Relaxed surfaces of CaBeO2 (P3121)

Miller indices refer to the conventional cell with roughly a = 5.1 Å, c = 5.8 Å. A slab's termination, or an adsorbate's site, needn't be the most stable one. Unless it was free, the lattice is the bulk crystal's, which may come from another functional.

A (01-12) slab with Cl added as an adsorbate (Be12Ca12ClO24, net moment 1 μB), relaxed in r2SCAN with the first 33 atoms held:
49
Lattice="5.0433 0 0 0 10.4354 0 0 0 24.3037" pbc="T T F"
O 2.993 3.699 6.429
O 0.507 0.368 6.701
Ca 1.725 2.123 7.202
Ca 1.691 5.323 7.164
O 4.034 8.742 7.347
Be 4.278 10.337 7.28
O 3.934 5.984 7.365
Ca 1.719 9.172 7.408
Be 3.909 4.236 7.534
Be 4.552 7.319 7.592
O 0.311 3.778 8.151
O 3.247 0.551 8.286
O 0.795 7.253 8.555
O 2.848 4.143 9.016
Be 1.413 3.61 9.453
Be 2.217 0.521 9.707
Ca 4.164 2.316 9.744
Ca 4.28 5.738 9.707
Ca 4.164 9.161 9.671
O 1.443 9.542 9.659
O 1.443 1.934 9.755
Be 1.413 7.866 9.961
O 2.848 7.41 10.539
O 0.753 4.277 10.765
O 3.274 0.42 11.039
O 0.326 7.723 11.265
Be 3.935 7.266 11.842
O 3.964 2.763 12.049
Ca 1.643 2.382 12.06
Be 4.739 4.177 12.097
O 3.964 5.59 12.144
Ca 1.643 5.972 12.133
Ca 1.758 9.394 12.097
Be 3.928 1.09 12.365
O 0.333 0.624 12.896
O 3.301 7.918 13.2
O 0.712 4.092 13.496
O 2.869 0.891 13.649
Be 1.475 0.357 14.201
O 1.453 6.388 14.368
Be 2.085 7.818 14.379
O 1.399 9.19 14.38
Ca 4.165 2.664 14.524
Be 1.705 4.821 14.488
Ca 4.2 6.046 14.493
Ca 4.208 9.636 14.631
O 2.968 4.315 15.062
O 0.524 1.08 15.234
Cl 3.401 7.813 16.379
